Relaxed structures from a DFT study of In on Si's site next to a vacancy of Si in Si (Fd-3m)

They can include metastable forms and reference structures, such as a clean host or a free molecule. Learned potentials proposed many of the starting structures, and made any amorphous part.

A periodic cell (InSi254, charge +1), relaxed in HSE06:
255
Lattice="-10.8781 10.8781 10.8781 10.8781 -10.8781 10.8781 10.8781 10.8781 -10.8781" pbc="T T T"
Si 10.876 10.877 -10.873
Si 9.516 9.516 -9.514
Si 8.157 10.876 -8.156
Si 14.954 6.8 -6.797
Si 6.8 9.516 -6.794
Si 12.228 9.51 -6.798
Si 9.519 12.235 -6.797
Si 6.8 14.953 -6.797
Si 10.869 5.436 -5.434
Si 16.312 5.441 -5.437
Si 8.154 8.15 -5.434
Si 13.592 8.157 -5.437
Si 5.448 10.877 -5.43
Si 10.876 10.873 -5.437
Si 8.16 13.593 -5.437
Si 5.442 16.311 -5.436
Si 14.953 4.096 -4.063
Si 6.79 6.781 -4.087
Si 12.232 6.803 -4.071
Si 4.084 9.516 -4.078
Si 9.521 9.513 -4.071
Si 6.815 12.235 -4.063
Si 4.08 14.952 -4.078
Si 10.869 2.725 -2.724
Si 16.312 2.722 -2.718
Si 8.156 5.438 -2.722
Si 13.595 5.465 -2.694
Si 5.444 8.15 -2.723
Si 10.885 8.167 -2.702
Si 2.722 10.876 -2.721
Si 8.184 10.876 -2.694
Si 5.441 13.593 -2.718
Si 2.723 16.312 -2.716
Si 14.954 1.362 -1.359
Si 20.392 1.356 -1.355
Si 1.363 4.077 -1.361
Si 6.79 4.072 -1.378
Si 12.232 4.088 -1.356
Si 17.674 4.08 -1.36
Si 4.081 6.773 -1.386
Si 9.52 6.801 -1.358
Si 1.364 9.516 -1.362
Si 6.807 9.513 -1.356
Si 4.081 12.235 -1.359
Si 1.357 14.955 -1.356
Si 6.798 14.955 -1.36
Si 4.075 17.673 -1.355
Si 1.356 20.393 -1.354
Si 5.437 0.003 0.001
Si 16.314 0.003 0.001
Si 2.721 2.718 0.001
Si 8.154 2.725 -0.009
Si 13.592 2.722 -0.002
Si 19.032 2.722 0.003
Si 0.002 5.44 0
Si 5.444 5.436 -0.009
Si 16.313 5.44 0.003
Si 10.885 5.457 0.007
Si 2.722 8.142 -0.017
Si 8.176 8.167 0.007
Si 0.005 10.877 -0.002
Si 5.441 10.873 -0.002
Si 2.721 13.595 0.001
Si 8.159 13.594 0.003
Si -0.001 16.318 0.002
Si 5.44 16.314 0.003
Si 2.717 19.035 0.005
Si 4.078 -1.359 1.36
Si 9.516 -1.355 1.357
Si 14.956 -1.359 1.36
Si 1.36 1.359 1.36
Si 6.8 1.365 1.357
Si 12.228 1.361 1.35
Si 17.675 1.358 1.362
Si -1.357 4.076 1.357
Si 4.084 4.081 1.357
Si 9.522 4.088 1.354
Si 14.954 4.078 1.361
Si 1.364 6.797 1.357
Si 6.807 6.803 1.354
Si 12.252 6.821 1.374
Si -1.354 9.515 1.356
Si 4.08 9.509 1.35
Si 9.539 9.533 1.374
Si 1.36 12.237 1.361
Si 6.797 12.235 1.361
Si -1.361 14.955 1.363
Si 4.076 14.957 1.362
Si 1.356 17.675 1.364
Si 5.436 -2.718 2.722
Si 10.876 -2.714 2.718
Si 16.315 -2.718 2.722
Si 2.716 -0.003 2.722
Si 8.157 0.003 2.717
Si 13.594 0.003 2.716
Si 0 2.717 2.722
Si 5.448 2.729 2.718
Si 10.876 2.722 2.714
Si 16.316 2.719 2.72
Si -2.716 5.434 2.723
Si 2.722 5.438 2.717
Si 13.6 5.441 2.722
Si 8.184 5.465 2.717
Si 0.005 8.157 2.718
Si 5.441 8.157 2.714
Si 10.95 8.231 2.735
Si -2.715 10.873 2.714
Si 2.721 10.875 2.716
Si 8.16 10.881 2.722
Si 0.001 13.597 2.722
Si 5.438 13.597 2.72
Si 2.717 16.316 2.722
Si -0.017 19.021 2.723
Si 9.514 -4.074 4.075
Si 6.797 -1.357 4.076
Si 12.238 -1.359 4.078
Si 4.082 1.363 4.076
Si 9.519 1.362 4.076
Si 14.96 1.357 4.082
Si 1.362 4.079 4.076
Si 6.815 4.096 4.076
Si 12.239 4.078 4.076
Si -1.355 6.795 4.075
Si 4.081 6.8 4.076
Si 9.557 6.838 4.082
Si -4.068 9.501 4.069
Si 1.36 9.52 4.078
Si 6.797 9.52 4.076
Si -1.362 12.235 4.076
Si 4.076 12.241 4.082
Si 1.357 14.959 4.084
Si 6.793 14.959 4.081
Si -1.386 17.651 4.082
Si 10.868 -5.428 5.448
Si 8.154 -2.716 5.441
Si 13.6 -2.718 5.438
Si 5.437 0.001 5.438
Si 10.878 0.003 5.436
Si 2.72 2.719 5.438
Si 8.16 2.723 5.434
Si 13.598 2.719 5.438
Si 0.003 5.435 5.441
Si 5.441 5.441 5.434
Si 10.88 5.44 5.435
Si -2.709 8.15 5.448
Si 2.721 8.16 5.436
Si 8.159 8.162 5.435
Si 0.001 10.881 5.437
Si 5.438 10.879 5.438
Si -2.742 13.584 5.425
Si 2.718 13.607 5.448
Si 8.152 13.601 5.442
Si -4.152 12.222 6.727
Si 9.514 -6.798 6.799
Si 6.796 -4.079 6.798
Si 12.241 -4.08 6.796
Si 4.076 -1.358 6.797
Si 9.521 -1.361 6.795
Si 1.361 1.357 6.797
Si 6.8 1.362 6.793
Si 12.24 1.358 6.798
Si -1.361 4.077 6.799
Si 4.08 4.081 6.793
Si 9.518 4.08 6.796
Si -4.079 6.796 6.799
Si 1.357 6.803 6.795
Si 6.798 6.799 6.796
Si 12.228 6.788 6.808
Si -6.81 9.501 6.81
Si -1.361 9.522 6.796
Si 4.076 9.521 6.798
Si 9.507 9.509 6.807
Si 1.357 12.243 6.8
Si 6.793 12.24 6.8
Si -1.378 14.95 6.791
Si 13.594 -5.478 8.119
Si -2.759 10.876 8.119
Si -5.454 13.584 8.137
Si 10.868 -8.149 8.17
Si 8.154 -5.436 8.161
Si 5.435 -2.716 8.159
Si 10.88 -2.719 8.159
Si 2.722 0.003 8.16
Si 8.162 0.004 8.153
Si 0.002 2.716 8.159
Si 5.442 2.723 8.152
Si 10.881 2.722 8.154
Si -2.718 5.435 8.161
Si 2.723 5.443 8.153
Si 8.161 5.442 8.155
Si -5.43 8.15 8.17
Si -0.001 8.161 8.159
Si 5.441 8.162 8.154
Si 10.877 8.158 8.162
Si -8.164 10.873 8.163
Si 2.717 10.881 8.157
Si 8.153 10.882 8.162
Si 9.521 -4.082 9.516
Si 6.807 -1.369 9.507
Si 1.373 -1.345 9.54
Si 4.084 1.365 9.513
Si 9.523 1.356 9.514
Si 1.35 4.089 9.507
Si 6.799 4.08 9.515
Si -1.363 6.803 9.516
Si 4.075 6.804 9.514
Si 9.515 6.797 9.522
Si -4.083 9.522 9.517
Si 1.356 9.523 9.516
Si 6.795 9.517 9.522
Si -6.803 12.235 9.516
Si -1.386 12.241 9.492
Si 4.082 -4.04 9.557
Si -1.321 1.363 9.557
Si 8.161 -2.72 10.877
Si 2.734 -2.647 10.95
Si 0.072 0.016 10.95
Si 5.456 0.011 10.866
Si 2.73 2.737 10.866
Si 8.169 2.729 10.869
Si -0.001 5.443 10.877
Si 5.448 5.45 10.869
Si -2.72 8.161 10.878
Si 2.717 8.164 10.876
Si 8.158 8.159 10.881
Si -0.017 10.882 10.861
Si 6.807 -4.09 12.228
Si 6.81 1.35 12.22
Si -1.371 4.088 12.228
Si 4.069 4.091 12.22
Si -4.083 6.803 12.236
Si 1.356 6.805 12.234
Si 6.795 6.798 12.241
Si 4.136 -1.284 12.313
Si 1.435 1.417 12.313
Si 5.363 2.644 13.54
Si 5.456 -2.731 13.608
Si -0.012 2.737 13.608
Si -2.725 5.443 13.602
Si 2.714 5.444 13.593
Si 8.119 5.4 13.595
In 3.4 0.682 14.279
Si 6.726 4.007 14.942
Si 1.342 4.091 14.947
Si 4.084 -4.084 14.962
Si 1.435 -1.284 15.014
Si -1.365 1.365 14.962
Si 4.076 6.797 14.954
Si 5.363 -0.057 16.242
Si 2.661 2.644 16.242
Si 2.73 -2.731 16.334
Si -0.012 0.011 16.334
Si 5.424 5.417 16.303
Si 4.063 4.007 17.605
Si 1.341 1.35 17.689

A periodic cell (InSi254, net moment 1 μB), relaxed in HSE06:
255
Lattice="-10.8781 10.8781 10.8781 10.8781 -10.8781 10.8781 10.8781 10.8781 -10.8781" pbc="T T T"
Si 9.528 9.513 -9.508
Si 8.16 10.876 -8.158
Si 10.863 8.14 -8.132
Si 9.499 6.791 -6.781
Si 6.797 9.52 -6.797
Si 12.209 9.502 -6.785
Si 6.796 14.957 -6.798
Si 10.873 5.434 -5.433
Si 16.32 5.428 -5.426
Si 13.589 8.15 -5.434
Si 8.147 8.159 -5.427
Si 5.436 10.881 -5.437
Si 10.868 10.881 -5.426
Si 9.516 4.077 -4.074
Si 14.955 4.071 -4.071
Si 6.79 6.798 -4.071
Si 12.232 6.793 -4.073
Si 9.51 9.516 -4.071
Si 6.795 12.241 -4.078
Si 4.078 15.001 -4.038
Si 5.447 2.739 -2.738
Si 10.878 2.719 -2.716
Si 16.319 2.713 -2.714
Si 8.158 5.44 -2.716
Si 13.596 5.437 -2.714
Si 5.432 8.16 -2.715
Si 10.876 8.157 -2.714
Si 8.152 10.881 -2.714
Si 5.435 13.603 -2.716
Si 2.739 16.398 -2.643
Si 9.518 1.36 -1.359
Si 14.956 1.356 -1.356
Si 1.361 4.078 -1.36
Si 6.798 4.079 -1.359
Si 12.236 4.077 -1.356
Si 4.076 6.797 -1.356
Si 9.516 6.797 -1.356
Si 6.795 9.517 -1.356
Si 4.075 12.241 -1.358
Si 1.372 14.992 -1.339
Si 0.003 0.004 0.007
Si 10.875 -0.002 0.002
Si 16.319 -0.002 0.001
Si 2.724 2.71 -0.011
Si 8.12 2.682 0
Si 13.595 2.717 0.004
Si 0.001 5.44 -0.003
Si 5.437 5.436 0.002
Si 10.864 5.425 0.004
Si 2.715 8.16 -0.002
Si 8.156 8.156 0.004
Si 13.595 8.156 0.002
Si 5.437 10.88 0.001
Si 2.723 13.607 0.004
Si 0.076 16.393 0.04
Si 6.723 1.284 1.319
Si 14.956 -1.356 1.362
Si 1.355 1.356 1.351
Si 12.233 1.36 1.364
Si 17.676 1.358 1.362
Si 4.076 4.07 1.356
Si 9.494 4.055 1.357
Si 14.955 4.079 1.362
Si 1.362 6.797 1.359
Si 6.799 6.794 1.364
Si 12.23 6.791 1.36
Si -1.358 9.521 1.356
Si 4.083 9.517 1.362
Si 9.518 9.516 1.362
Si 1.361 12.241 1.357
Si 6.797 12.237 1.362
Si -1.322 14.995 1.359
Si 4.074 14.967 1.37
Si 1.455 17.771 1.411
Si 2.667 -0.105 2.648
Si 10.875 -2.715 2.717
Si 16.318 -2.716 2.716
Si 8.124 -0.013 2.698
Si 13.596 0.009 2.728
Si -0.001 2.721 2.723
Si 5.426 2.685 2.698
Si 10.866 2.715 2.724
Si 16.315 2.72 2.722
Si -2.721 5.439 2.72
Si 2.724 5.436 2.717
Si 8.154 5.428 2.724
Si 13.592 5.436 2.722
Si 0.003 8.16 2.715
Si 5.448 8.157 2.728
Si 10.875 8.154 2.722
Si 2.723 10.879 2.716
Si 8.158 10.876 2.722
Si 0 13.598 2.719
Si 5.437 13.599 2.72
Si -2.719 16.317 2.719
Si 2.701 16.301 2.746
Si 6.718 -1.38 4.003
Si 4.059 1.279 4.003
Si 9.513 -4.075 4.076
Si 14.956 -4.072 4.074
Si 12.233 -1.355 4.081
Si 9.494 1.348 4.067
Si -1.36 1.358 4.079
Si 14.953 1.376 4.096
Si 1.364 4.074 4.076
Si 6.787 4.055 4.067
Si 12.231 4.081 4.087
Si -1.354 6.796 4.074
Si 4.084 6.794 4.081
Si 9.52 6.792 4.087
Si 14.954 6.8 4.079
Si 1.366 9.517 4.074
Si 6.815 9.514 4.096
Si 12.239 9.515 4.079
Si -1.359 12.237 4.075
Si 4.081 12.236 4.081
Si 9.518 12.236 4.08
Si 1.352 14.938 4.098
Si 4.063 17.648 4.094
Si 10.875 -5.436 5.438
Si 16.317 -5.431 5.431
Si 8.114 -2.719 5.398
Si 13.595 -2.716 5.438
Si 5.424 -0.015 5.417
Si 10.867 0.007 5.434
Si -2.721 2.72 5.44
Si 2.72 2.675 5.398
Si 8.156 2.717 5.437
Si -5.441 5.443 5.441
Si 0.003 5.436 5.438
Si 5.446 5.428 5.435
Si -2.712 8.161 5.431
Si 2.723 8.156 5.438
Si -5.434 10.883 5.433
Si 0.008 10.878 5.431
Si 5.442 10.875 5.441
Si -2.717 13.6 5.434
Si 13.596 2.747 5.466
Si 10.887 5.448 5.457
Si 8.186 8.157 5.466
Si 2.72 13.586 5.451
Si 9.517 -6.797 6.798
Si 14.956 -6.787 6.787
Si 6.795 -4.078 6.797
Si 12.235 -4.076 6.797
Si 4.074 -1.365 6.795
Si 9.491 -1.358 6.772
Si 14.954 -1.357 6.8
Si 1.361 1.356 6.797
Si 6.79 1.351 6.781
Si 12.23 1.371 6.803
Si -1.359 4.078 6.798
Si 4.081 4.052 6.772
Si 9.52 4.081 6.801
Si -4.069 6.795 6.786
Si 1.363 6.796 6.797
Si 6.81 6.791 6.803
Si 12.253 6.814 6.821
Si -6.791 9.527 6.794
Si -1.348 9.518 6.787
Si 4.082 9.515 6.8
Si 9.562 9.518 6.84
Si -4.075 12.243 6.793
Si 1.359 12.229 6.807
Si 6.801 12.234 6.8
Si 10.861 -2.716 8.142
Si 2.723 5.422 8.142
Si -5.411 8.175 8.144
Si -8.143 10.907 8.144
Si -2.7 10.886 8.141
Si 10.879 -8.159 8.158
Si 8.159 -5.437 8.158
Si 13.596 -5.437 8.157
Si 5.438 -2.717 8.159
Si 2.722 -0.001 8.159
Si 8.156 0.007 8.151
Si 13.592 0.005 8.157
Si 0.002 2.72 8.158
Si 5.446 2.717 8.151
Si 10.889 2.743 8.171
Si -2.72 5.44 8.158
Si 8.182 5.45 8.171
Si 0.002 8.157 8.157
Si 5.444 8.153 8.157
Si 10.959 8.179 8.235
Si 2.721 10.871 8.164
Si 8.163 10.874 8.162
Si 6.798 -6.798 9.518
Si 4.079 -4.079 9.519
Si 9.518 -4.077 9.516
Si 1.36 -1.36 9.519
Si 6.801 -1.355 9.516
Si 12.229 -1.359 9.509
Si -1.359 1.359 9.518
Si 4.084 1.362 9.516
Si 9.522 1.371 9.514
Si -4.079 4.077 9.515
Si 1.361 4.079 9.516
Si 6.81 4.084 9.514
Si -1.362 6.801 9.518
Si 4.08 6.79 9.509
Si 9.553 6.811 9.54
Si -4.064 9.537 9.492
Si 1.358 9.515 9.522
Si 6.802 9.514 9.521
Si -6.78 12.253 9.492
Si -6.746 6.903 9.59
Si -9.413 9.571 9.59
Si -5.535 10.783 10.827
Si 8.158 -8.158 10.881
Si 5.438 -5.44 10.88
Si 8.159 -2.717 10.876
Si -0.001 -0.001 10.88
Si 5.447 0.008 10.878
Si 10.877 0.005 10.873
Si -2.72 2.719 10.881
Si 2.722 2.72 10.876
Si 8.182 2.743 10.88
Si -5.435 5.442 10.886
Si 0 5.44 10.875
Si 5.443 5.439 10.873
Si -2.73 8.164 10.868
Si 2.721 8.155 10.876
Si 8.167 8.162 10.882
In -7.48 8.837 11.558
Si 9.518 -6.799 12.235
Si 6.799 -4.078 12.236
Si 4.082 -1.357 12.235
Si 1.361 1.36 12.236
Si 6.813 1.374 12.234
Si -1.36 4.079 12.235
Si 4.081 4.082 12.234
Si -4.083 6.794 12.23
Si 1.358 6.801 12.237
Si 6.802 6.801 12.235
Si -1.369 9.515 12.234
Si -5.545 8.106 13.526
Si 5.438 -2.72 13.597
Si 2.719 -0.001 13.597
Si 8.16 0.001 13.593
Si 0 2.719 13.598
Si 5.44 2.721 13.593
Si -2.718 5.438 13.601
Si 2.72 5.443 13.593
Si 6.801 -1.359 14.952
Si 4.08 1.362 14.952
Si -4.081 4.079 14.958
Si 1.357 4.085 14.952
Si 6.798 4.08 14.953
Si 2.725 -2.714 16.32
Si 0.003 -0.002 16.319
Si -2.719 2.718 16.318
Si 2.722 2.728 16.309
Si 1.356 1.37 17.663
Si -1.362 1.36 20.393

A periodic cell (InSi254, charge -1), relaxed in r2SCAN:
255
Lattice="-10.8885 10.8885 10.8885 10.8885 -10.8885 10.8885 10.8885 10.8885 -10.8885" pbc="T T T"
Si 9.541 9.53 -9.524
Si 8.17 10.887 -8.168
Si 10.88 8.157 -8.143
Si 9.512 6.804 -6.793
Si 6.805 9.529 -6.806
Si 12.225 9.533 -6.799
Si 13.606 8.162 -5.458
Si 10.886 5.442 -5.444
Si 16.333 5.433 -5.431
Si 8.156 8.167 -5.433
Si 10.877 10.888 -5.431
Si 9.526 4.082 -4.081
Si 14.971 4.073 -4.074
Si 6.797 6.805 -4.076
Si 12.25 6.806 -4.088
Si 9.517 9.527 -4.074
Si 6.801 12.25 -4.083
Si 4.079 15.013 -4.042
Si 5.444 2.738 -2.735
Si 10.886 2.721 -2.718
Si 16.332 2.715 -2.716
Si 8.165 5.443 -2.718
Si 13.608 5.444 -2.722
Si 5.438 8.167 -2.717
Si 10.888 8.164 -2.722
Si 8.159 10.888 -2.715
Si 5.443 13.614 -2.721
Si 2.763 16.416 -2.638
Si 9.523 1.359 -1.36
Si 14.97 1.356 -1.356
Si 20.402 1.372 -1.362
Si 1.361 4.079 -1.361
Si 6.803 4.079 -1.36
Si 12.247 4.083 -1.359
Si 4.081 6.803 -1.358
Si 9.527 6.803 -1.359
Si 6.8 9.526 -1.355
Si 4.079 12.254 -1.359
Si 6.816 14.958 -1.362
Si 1.379 15.012 -1.342
Si 10.883 -0.002 0.004
Si 16.334 -0.003 0.001
Si 2.718 2.708 -0.005
Si 8.125 2.681 0.005
Si 13.607 2.721 0.003
Si 5.442 5.439 0.004
Si 10.874 5.43 0.004
Si 2.719 8.168 -0.003
Si 8.165 8.163 0.003
Si 13.607 8.164 0.001
Si 5.441 10.89 0.002
Si 2.727 13.623 0.005
Si 0.082 16.415 0.042
Si 6.722 1.278 1.319
Si 14.97 -1.358 1.363
Si 1.337 1.367 1.367
Si 12.243 1.362 1.366
Si 17.693 1.361 1.363
Si 4.078 4.071 1.356
Si 9.503 4.058 1.359
Si 14.968 4.084 1.364
Si 1.364 6.803 1.359
Si 6.807 6.799 1.366
Si 12.242 6.797 1.362
Si 4.086 9.526 1.363
Si 9.529 9.524 1.364
Si 6.805 12.249 1.363
Si 1.363 12.254 1.357
Si -1.321 15.012 1.357
Si 4.086 14.985 1.365
Si 1.463 17.796 1.411
Si 2.669 -0.104 2.619
Si 10.883 -2.718 2.72
Si 16.335 -2.72 2.718
Si 8.126 -0.019 2.703
Si 13.609 0.008 2.73
Si -0.012 2.736 2.721
Si 5.425 2.681 2.703
Si 10.876 2.718 2.729
Si 16.33 2.722 2.723
Si 2.726 5.44 2.72
Si 8.163 5.432 2.73
Si 13.605 5.442 2.727
Si 0.004 8.167 2.716
Si 5.452 8.165 2.73
Si 10.887 8.161 2.728
Si 2.724 10.891 2.718
Si 8.167 10.886 2.724
Si 0.001 13.614 2.721
Si 5.443 13.614 2.721
Si -2.719 16.334 2.721
Si 2.714 16.325 2.745
Si 6.721 -1.403 3.999
Si 4.042 1.277 3.999
Si 9.523 -4.082 4.081
Si 14.97 -4.077 4.077
Si 12.244 -1.356 4.084
Si 9.5 1.346 4.069
Si -1.362 1.362 4.084
Si 14.967 1.375 4.097
Si 1.362 4.079 4.08
Si 6.791 4.056 4.069
Si 12.242 4.086 4.095
Si 17.69 4.084 4.084
Si -1.355 6.805 4.076
Si 4.088 6.8 4.085
Si 9.531 6.798 4.095
Si 14.967 6.807 4.088
Si -4.084 9.529 4.083
Si 1.367 9.527 4.078
Si 6.82 9.523 4.098
Si 12.251 9.523 4.088
Si 4.085 12.249 4.083
Si 9.528 12.245 4.085
Si -1.36 12.251 4.079
Si 1.36 14.957 4.095
Si 4.09 17.67 4.09
Si 10.887 -5.44 5.443
Si 16.332 -5.437 5.436
Si 8.124 -2.718 5.402
Si 13.607 -2.719 5.443
Si 5.425 -0.019 5.404
Si 10.876 0.007 5.44
Si 16.331 0.001 5.444
Si -2.724 2.722 5.444
Si 2.726 2.68 5.402
Si 8.164 2.72 5.442
Si -5.446 5.446 5.448
Si 0.004 5.443 5.442
Si 5.451 5.432 5.44
Si -2.712 8.167 5.435
Si 2.725 8.164 5.442
Si -5.446 10.888 5.448
Si 0.007 10.889 5.436
Si 5.445 10.886 5.444
Si -2.722 13.611 5.442
Si 13.612 2.747 5.469
Si 10.902 5.458 5.471
Si 8.191 8.168 5.47
Si 2.722 13.601 5.455
Si 9.526 -6.803 6.804
Si 14.971 -6.795 6.794
Si 6.803 -4.082 6.801
Si 12.248 -4.081 6.805
Si 4.078 -1.366 6.793
Si 9.502 -1.363 6.78
Si 14.968 -1.359 6.806
Si 6.791 1.347 6.778
Si 1.362 1.358 6.801
Si 12.242 1.373 6.809
Si -1.359 4.082 6.804
Si 4.081 4.058 6.78
Si 9.53 4.085 6.808
Si -4.072 6.804 6.791
Si 1.363 6.804 6.804
Si 6.817 6.798 6.809
Si 12.268 6.824 6.846
Si -6.802 9.531 6.819
Si -1.352 9.527 6.794
Si 4.085 9.524 6.806
Si 9.569 9.523 6.848
Si 1.36 12.242 6.812
Si 6.806 12.246 6.806
Si -4.082 12.251 6.805
Si 10.886 -8.166 8.164
Si 8.165 -5.44 8.165
Si 13.608 -5.444 8.166
Si 5.442 -2.718 8.161
Si 10.874 -2.718 8.151
Si 2.726 -0.002 8.161
Si 8.162 0.008 8.154
Si 13.605 0.005 8.165
Si 0.004 2.72 8.164
Si 5.451 2.719 8.154
Si 10.903 2.749 8.181
Si -2.722 5.442 8.164
Si 2.726 5.43 8.151
Si 8.193 5.458 8.181
Si -5.421 8.159 8.159
Si 0 8.164 8.166
Si 5.449 8.161 8.164
Si -2.708 10.888 8.154
Si 2.722 10.882 8.171
Si 8.17 10.887 8.168
Si 10.973 8.207 8.251
Si 6.798 -6.798 9.527
Si 4.081 -4.08 9.525
Si 9.527 -4.081 9.525
Si 1.364 -1.363 9.525
Si 6.806 -1.356 9.522
Si 12.241 -1.36 9.519
Si -1.355 1.354 9.527
Si 4.088 1.363 9.522
Si 9.531 1.373 9.52
Si 1.363 4.083 9.525
Si 6.817 4.087 9.52
Si -1.366 6.806 9.528
Si 4.084 6.797 9.519
Si 9.568 6.824 9.547
Si -4.077 9.535 9.504
Si 1.358 9.525 9.531
Si 6.809 9.523 9.529
Si -6.797 12.257 9.503
Si -6.756 6.909 9.631
Si -9.423 9.577 9.631
Si -5.547 10.787 10.836
Si 10.881 -10.866 10.88
Si 8.156 -8.156 10.889
Si 5.438 -5.439 10.889
Si 10.888 -5.444 10.886
Si 8.165 -2.719 10.885
Si 0.004 -0.006 10.889
Si 5.451 0.007 10.887
Si 10.887 0.005 10.883
Si -2.712 2.713 10.889
Si 2.725 2.721 10.885
Si 8.19 2.746 10.89
Si -5.422 5.437 10.881
Si 0 5.444 10.886
Si 5.449 5.443 10.883
Si -2.737 8.162 10.884
Si 2.723 8.164 10.886
Si 8.178 8.171 10.893
In -7.485 8.849 11.571
Si 9.516 -6.796 12.249
Si 6.8 -4.077 12.248
Si 4.085 -1.359 12.248
Si 9.528 -1.358 12.246
Si 1.367 1.356 12.249
Si 6.819 1.375 12.245
Si -1.352 4.073 12.249
Si 4.086 4.084 12.246
Si 1.358 6.808 12.247
Si 6.81 6.807 12.245
Si -1.374 9.522 12.244
Si -4.077 6.781 12.256
Si -5.548 8.115 13.507
Si 8.159 -5.437 13.61
Si 5.44 -2.72 13.613
Si 2.723 -0.004 13.613
Si 8.166 0.001 13.609
Si 0.006 2.715 13.61
Si 5.445 2.722 13.609
Si -2.709 5.433 13.611
Si 2.723 5.449 13.604
Si 4.085 1.361 14.971
Si -4.082 4.083 14.973
Si 1.36 4.09 14.964
Si 6.806 4.084 14.967
Si 2.727 -2.718 16.345
Si 0.002 -0.002 16.337
Si -2.722 2.72 16.333
Si 2.722 2.732 16.323
Si 1.36 1.372 17.68
Si 2.715 0.023 19.048
